Relaxed structures: Fm-3m ZrO2(110) on F-43m CdTe(110)

3 cells of ZrO2(110) on 2 of CdTe(110), with [1-1-2] along [001]; the film is strained by +4.9% and +4.9% in the plane and −3.5% along its normal. The learned potential PET-MAD placed the film on the substrate, for up to three pairs of terminations. DFT then relaxed up to 6 Å on each side of the interface, with the rest of the substrate held and the rest of the film rigid, and the same atoms of each slab alone.

The interface (20 Cd, 66 O, 20 Te and 33 Zr atoms), relaxed in r2SCAN+rVV10:
139
Lattice="0 6.5269 0 -9.2304 0 0 0 0 56" pbc="T T F"
Te -4.618 5.041 7.482
Te -0.002 5.041 7.482
Cd -6.927 3.733 8.289
Cd -2.311 3.733 8.289
Cd -4.616 6.459 9.902
Cd -0.001 6.459 9.902
Te -6.926 1.579 10.03
Te -2.31 1.579 10.03
Cd -6.923 3.264 12.293
Cd -2.308 3.264 12.293
Te -4.615 4.895 12.293
Te 0 4.895 12.293
Cd -4.615 0 14.6
Cd 0 0 14.6
Te -6.923 1.632 14.6
Te -2.308 1.632 14.6
Cd -6.923 3.264 16.908
Cd -2.308 3.264 16.908
Te -4.615 4.895 16.908
Te 0 4.895 16.908
Cd -4.615 0 19.216
Cd 0 0 19.216
Te -6.923 1.632 19.216
Te -2.308 1.632 19.216
Cd -6.923 3.264 21.523
Cd -2.308 3.264 21.523
Te -4.615 4.895 21.523
Te 0 4.895 21.523
Cd -4.615 0 23.831
Cd 0 0 23.831
Te -6.923 1.632 23.831
Te -2.308 1.632 23.831
Te -9.102 4.894 26.048
Cd -2.198 3.368 26.078
Te -4.576 4.867 26.131
Cd -6.873 3.205 26.158
Cd -4.635 0.382 28.016
Cd -8.967 0.154 28.225
Te -2.135 1.585 28.304
Te -6.776 1.936 28.641
O -8.867 5.061 29.59
O -4.43 1.228 31.045
O -5.937 5.249 31.019
O -0.299 0.873 31.259
Zr -2.275 1.469 31.279
O -3.078 3.42 31.258
Zr -8.094 5.214 31.262
Zr -5.266 3.304 31.414
O -7.482 3.219 31.609
Zr -5.191 0.079 32.562
O -2.777 0.001 32.654
O -7.364 0.169 32.778
Zr -8.537 1.891 32.768
O -0.2 4.735 32.799
O -5.644 2.189 33.031
O -1.438 2.371 32.996
Zr -2.389 4.279 33.032
O -4.56 4.559 33.046
O -7.897 2.97 34.543
O -4.564 0.506 34.555
O -0.161 0.747 34.571
O -3.242 3.01 34.629
Zr -2.364 0.969 34.67
Zr -5.509 3.352 34.714
Zr -8.533 5.346 34.658
O -1.744 5.277 34.716
O -6.476 5.107 34.776
Zr -8.463 2.134 36.38
O -6.163 2.117 36.378
O -1.528 2.144 36.379
O -4.605 4.319 36.379
Zr -2.309 4.309 36.38
O -0.009 4.293 36.378
O -7.682 6.495 36.379
Zr -5.386 6.485 36.38
O -3.086 6.468 36.378
Zr -2.309 1.046 38.113
O -0.009 1.029 38.111
O -4.605 1.056 38.112
O -7.682 3.232 38.112
Zr -5.386 3.221 38.113
O -3.086 3.205 38.111
Zr -8.463 5.397 38.113
O -6.163 5.38 38.111
O -1.528 5.407 38.112
Zr -8.463 2.134 39.846
O -6.163 2.117 39.844
O -1.528 2.144 39.845
O -4.605 4.319 39.845
Zr -2.309 4.309 39.846
O -0.009 4.293 39.844
O -7.682 6.495 39.845
Zr -5.386 6.485 39.846
O -3.086 6.468 39.844
Zr -2.309 1.046 41.579
O -0.009 1.029 41.578
O -4.605 1.056 41.578
O -7.682 3.232 41.578
Zr -5.386 3.221 41.579
O -3.086 3.205 41.578
Zr -8.463 5.397 41.579
O -6.163 5.38 41.578
O -1.528 5.407 41.578
Zr -8.463 2.134 43.312
O -6.163 2.117 43.31
O -1.528 2.144 43.311
O -4.605 4.319 43.311
Zr -2.309 4.309 43.312
O -0.009 4.293 43.31
O -7.682 6.495 43.311
Zr -5.386 6.485 43.312
O -3.086 6.468 43.31
Zr -2.382 1.147 44.916
O -4.386 1.449 44.95
Zr -5.458 3.323 44.916
O -7.462 3.625 44.95
Zr -8.535 5.498 44.916
O -1.309 5.8 44.95
O -8.903 1.32 45.144
O -2.749 3.495 45.144
O -5.826 5.671 45.144
O -1.785 1.653 46.851
O -4.862 3.829 46.851
O -7.939 6.005 46.851
O -6.519 1.634 46.972
O -0.365 3.81 46.972
O -3.442 5.985 46.972
Zr -8.675 1.818 47.201
Zr -2.521 3.994 47.201
Zr -5.598 6.169 47.201
Zr -2.599 0.678 48.36
Zr -5.676 2.854 48.36
Zr -8.753 5.029 48.36
O -0.143 0.67 48.671
O -4.727 0.906 48.676
O -3.22 2.845 48.671
O -7.804 3.082 48.676
O -6.297 5.021 48.671
O -1.65 5.257 48.676

The strained slab of Fm-3m ZrO2(110) alone (66 O and 33 Zr atoms), relaxed in r2SCAN+rVV10:
99
Lattice="0 6.5269 0 -9.2304 0 0 0 0 32" pbc="T T F"
O -0.405 1.048 7.144
O -4.721 0.955 7.224
O -3.143 2.892 7.325
O -7.703 2.986 7.261
O -6.338 5.048 7.339
O -1.411 5.242 7.307
Zr -2.424 0.819 7.542
Zr -5.578 2.825 7.618
Zr -8.598 4.859 7.574
Zr -8.665 1.781 8.735
Zr -5.483 6.206 8.733
Zr -2.415 4.072 8.773
O -3.332 6.043 8.89
O -8.046 6.153 8.987
O -6.404 1.684 9.059
O -1.721 1.73 9.146
O -0.196 3.798 9.056
O -4.775 3.919 9.083
O -8.879 1.341 10.809
O -2.732 3.544 10.796
O -5.856 5.749 10.761
O -1.255 5.795 10.945
Zr -2.299 1.133 11.021
O -4.316 1.45 10.976
Zr -5.377 3.297 10.99
O -7.383 3.66 10.99
Zr -8.45 5.498 10.981
Zr -8.423 2.149 12.616
O -6.124 2.132 12.615
O -1.489 2.159 12.615
O -9.2 4.308 12.615
O -4.566 4.335 12.615
Zr -2.27 4.325 12.616
O -7.643 6.51 12.615
Zr -5.346 6.5 12.616
O -3.047 6.484 12.615
O -9.2 1.044 14.348
O -4.566 1.071 14.348
Zr -2.27 1.061 14.349
O -7.643 3.247 14.348
Zr -5.346 3.237 14.349
O -3.047 3.22 14.348
Zr -8.423 5.412 14.349
O -6.124 5.396 14.348
O -1.489 5.423 14.348
Zr -8.423 2.149 16.082
O -6.124 2.132 16.081
O -1.489 2.159 16.081
O -9.2 4.308 16.081
O -4.566 4.335 16.081
Zr -2.27 4.325 16.082
O -7.643 6.51 16.081
Zr -5.346 6.5 16.082
O -3.047 6.484 16.081
O -9.2 1.044 17.814
O -4.566 1.071 17.814
Zr -2.27 1.061 17.815
O -7.643 3.247 17.814
Zr -5.346 3.237 17.815
O -3.047 3.22 17.814
Zr -8.423 5.412 17.815
O -6.124 5.396 17.814
O -1.489 5.423 17.814
Zr -8.423 2.149 19.548
O -6.124 2.132 19.547
O -1.489 2.159 19.547
O -9.2 4.308 19.547
O -4.566 4.335 19.547
Zr -2.27 4.325 19.548
O -7.643 6.51 19.547
Zr -5.346 6.5 19.548
O -3.047 6.484 19.547
Zr -2.342 1.162 21.152
O -4.346 1.464 21.186
Zr -5.419 3.338 21.152
O -7.423 3.64 21.186
Zr -8.496 5.514 21.152
O -1.269 5.816 21.186
O -8.864 1.335 21.381
O -2.71 3.511 21.381
O -5.787 5.686 21.381
O -1.746 1.669 23.087
O -4.823 3.844 23.087
O -7.9 6.02 23.087
O -6.479 1.649 23.208
O -0.326 3.825 23.208
O -3.402 6.001 23.208
Zr -8.636 1.833 23.437
Zr -2.482 4.009 23.437
Zr -5.559 6.184 23.437
Zr -2.56 0.693 24.596
Zr -5.637 2.869 24.596
Zr -8.713 5.045 24.596
O -0.103 0.685 24.907
O -4.688 0.921 24.913
O -3.18 2.861 24.907
O -7.765 3.097 24.913
O -6.257 5.036 24.907
O -1.611 5.273 24.913
